Crystal record: BaNiSi (Cmce)

The starting structure is a guess, made by putting other elements into another crystal's structure, and relaxing or resizing it with learned potentials.

How was it computed?
The geometry is from r2SCAN (our DFT code, 500 eV cutoff) under symmetry constraints. Values from PBEsol (our DFT code) and the machine-learned potential MACE-MPA-0 follow a separate relaxation.

Computing times, on virtual CPUs of a shared Intel Xeon server
Method | k-points | One run
r2SCAN (our DFT code) | 6×6×5 | 2.6 min on 1 CPU
r2SCAN (VASP) | 6×6×5 | not given
PBEsol (our DFT code) | 6×6×5 | 1.9 min on 1 CPU
r2SCAN+rVV10 (our DFT code) | 6×6×5 | 1.8 min on 1 CPU
MACE-MPA-0 | n/a | under 1 s on 1 CPU
One run is the wall time to compute the 12-atom cell from scratch, at fixed geometry with those k-points, plus any analysis of its bands, orbitals and charges, which differs between methods.

The properties listed below are for a state with no moment on Ni. The density of states is a broadened average over interpolated bands, and can be 20% or more from the value at the Fermi level itself.

Where are the atoms?
Orthorhombic, Cmce (No. 64), with a = 10.248 Å, b = 7.549 Å, c = 7.540 Å
Si 8f (0, 0.327, 0.173)
Ni 8f (0, 0.120, 0.380)
Ba 8d (0.1905, 0, 0)

What does the calculation predict?
Formation energy (eV/atom): r2SCAN gives −0.532, PBEsol gives −0.513, MACE-MPA-0 gives −0.510
Volume per atom (Å³): r2SCAN gives 24.30, PBEsol gives 23.43, MACE-MPA-0 gives 24.58
Bulk modulus (GPa): PBEsol gives 61, MACE-MPA-0 gives 58
Density of states within 0.4 eV of E_F (states/eV per atom): r2SCAN gives 0.64, PBEsol gives 0.67
Shear modulus (GPa): PBEsol gives 24, MACE-MPA-0 gives 25
Debye temperature from elasticity (K): PBEsol gives 246, MACE-MPA-0 gives 254
Highest phonon at Γ (cm⁻¹): PBEsol gives 456, MACE-MPA-0 gives 400

It has no band gap in r2SCAN.

What is known of its stability?
At 0 K, PBEsol finds no imaginary vibration at the zone centre.